Relaxed structures: Pnma PtSi(101) on P-6m2 InSe(0001)

2 cells of PtSi(101) on 4 of InSe(0001), with [010] along [1-100]; the film is strained by −1.4% and −3.3% in the plane and +2.5% along its normal. The learned potential PET-MAD placed the film on the substrate, for up to three pairs of terminations. DFT then relaxed up to 6 Å on each side of the interface, with the rest of the substrate held and the rest of the film rigid, and the same atoms of each slab alone.

The interface (32 In, 24 Pt, 32 Se and 24 Si atoms), relaxed in r2SCAN+rVV10:
112
Lattice="0 6.9732 0 -8.0519 0 0 0 0 57.6" pbc="T T F"
Se -8.047 0.007 6.771
Se -4.021 0.007 6.771
Se -6.034 3.493 6.771
Se -2.008 3.493 6.771
In -8.047 2.331 8.042
In -4.021 2.331 8.042
In -6.034 5.817 8.042
In -2.008 5.817 8.042
In -4.026 2.324 10.832
In 0 2.324 10.832
In -6.039 5.811 10.832
In -2.013 5.811 10.832
Se -4.026 0 12.1
Se 0 0 12.1
Se -6.039 3.487 12.1
Se -2.013 3.487 12.1
Se -6.039 1.162 15.221
Se -2.013 1.162 15.221
Se -4.026 4.649 15.221
Se 0 4.649 15.221
In -4.026 0 16.489
In 0 0 16.489
In -6.039 3.487 16.489
In -2.013 3.487 16.489
In -4.026 0 19.277
In 0 0 19.277
In -6.039 3.487 19.277
In -2.013 3.487 19.277
Se -6.039 1.162 20.545
Se -2.013 1.162 20.545
Se -4.026 4.649 20.545
Se 0 4.649 20.545
Se -4.026 0 23.667
Se 0 0 23.667
Se -6.039 3.487 23.667
Se -2.013 3.487 23.667
In -4.026 2.324 24.935
In 0 2.324 24.935
In -6.039 5.811 24.935
In -2.013 5.811 24.935
In -4.026 2.324 27.723
In 0 2.324 27.723
In -6.039 5.811 27.723
In -2.013 5.811 27.723
Se -4.026 0 28.99
Se 0 0 28.99
Se -6.039 3.487 28.99
Se -2.013 3.487 28.99
Se -6.039 1.162 32.112
Se -2.013 1.162 32.112
Se -4.026 4.649 32.112
Se 0 4.649 32.112
In -8.044 6.971 33.343
In -6.022 3.484 33.39
In -2.018 3.506 33.378
In -4.039 6.965 33.392
In -8.043 0.038 36.097
In -5.883 3.439 36.21
In -2.043 3.55 36.177
In -4.158 6.911 36.204
Se -2.066 1.158 37.258
Se -7.944 4.639 37.355
Se -6.147 1.153 37.541
Se -3.968 4.663 37.699
Pt -7.948 4.524 40.023
Si -1.455 2.741 40.142
Pt -3.82 2.784 40.137
Pt -3.813 6.25 40.116
Si -1.446 6.322 40.146
Pt -7.86 1.053 40.15
Si -6.136 2.816 40.749
Si -6.136 6.247 40.742
Si -4.123 1.03 41.656
Si -4.124 4.522 41.714
Si -0.728 1.035 42.33
Si -0.753 4.518 42.257
Pt -6.384 1.038 42.585
Pt -2.348 2.771 42.608
Pt -6.445 4.538 42.558
Pt -2.349 6.261 42.599
Pt -4.024 1.029 44.155
Pt -0.011 2.785 44.193
Pt -4.024 4.518 44.161
Pt -0.017 6.277 44.194
Si -5.694 2.781 44.346
Si -5.696 6.261 44.352
Si -2.369 2.77 45.016
Si -2.369 6.257 45.016
Si -0.349 1.045 45.843
Si -0.349 4.532 45.843
Si -5.043 1.039 46.496
Si -5.043 4.525 46.496
Pt -2.668 1.031 46.664
Pt -6.69 2.786 46.711
Pt -2.668 4.518 46.664
Pt -6.69 6.272 46.711
Pt -0.343 1.039 48.252
Pt -4.324 2.78 48.267
Pt -0.343 4.526 48.252
Pt -4.324 6.266 48.267
Si -1.932 2.782 48.598
Si -1.932 6.268 48.598
Si -6.611 2.779 49.196
Si -6.611 6.265 49.196
Si -4.553 1.037 50.148
Si -4.553 4.524 50.148
Pt -6.879 1.035 50.713
Pt -2.817 2.784 50.749
Pt -6.879 4.522 50.713
Pt -2.817 6.271 50.749
Si -1.202 1.042 50.862
Si -1.202 4.528 50.862

The strained slab of Pnma PtSi(101) alone (24 Pt and 24 Si atoms), relaxed in r2SCAN+rVV10:
48
Lattice="0 6.9732 0 -8.0519 0 0 0 0 25.6" pbc="T T F"
Si -1.461 2.758 7.236
Si -1.29 6.245 7.564
Pt -7.855 1.162 7.686
Pt -3.752 2.76 7.691
Pt -7.856 4.354 7.686
Pt -3.709 6.249 7.745
Si -6.071 6.248 8.281
Si -6.035 2.76 8.39
Si -4.013 1.03 9.267
Si -4.013 4.491 9.266
Si -0.67 1.039 9.862
Si -0.67 4.478 9.862
Pt -6.337 0.981 10.144
Pt -6.337 4.544 10.142
Pt -2.282 2.757 10.203
Pt -2.234 6.243 10.18
Pt -3.966 1.011 11.736
Pt -3.967 4.502 11.735
Pt -7.987 2.767 11.765
Pt -7.998 6.253 11.785
Si -5.624 2.759 11.915
Si -5.622 6.245 11.931
Si -2.3 2.75 12.584
Si -2.3 6.237 12.584
Si -0.279 1.025 13.411
Si -0.279 4.512 13.411
Si -4.973 1.019 14.064
Si -4.973 4.505 14.064
Pt -2.598 1.012 14.232
Pt -2.598 4.498 14.232
Pt -6.621 2.766 14.279
Pt -6.621 6.252 14.279
Pt -0.273 1.019 15.82
Pt -4.255 2.76 15.835
Pt -0.273 4.506 15.82
Pt -4.255 6.246 15.835
Si -1.862 2.762 16.166
Si -1.862 6.248 16.166
Si -6.542 2.759 16.764
Si -6.542 6.245 16.764
Si -4.483 1.017 17.716
Si -4.483 4.504 17.716
Pt -6.809 1.015 18.281
Pt -2.748 2.764 18.317
Pt -6.809 4.502 18.281
Pt -2.748 6.251 18.317
Si -1.132 1.022 18.43
Si -1.132 4.508 18.43
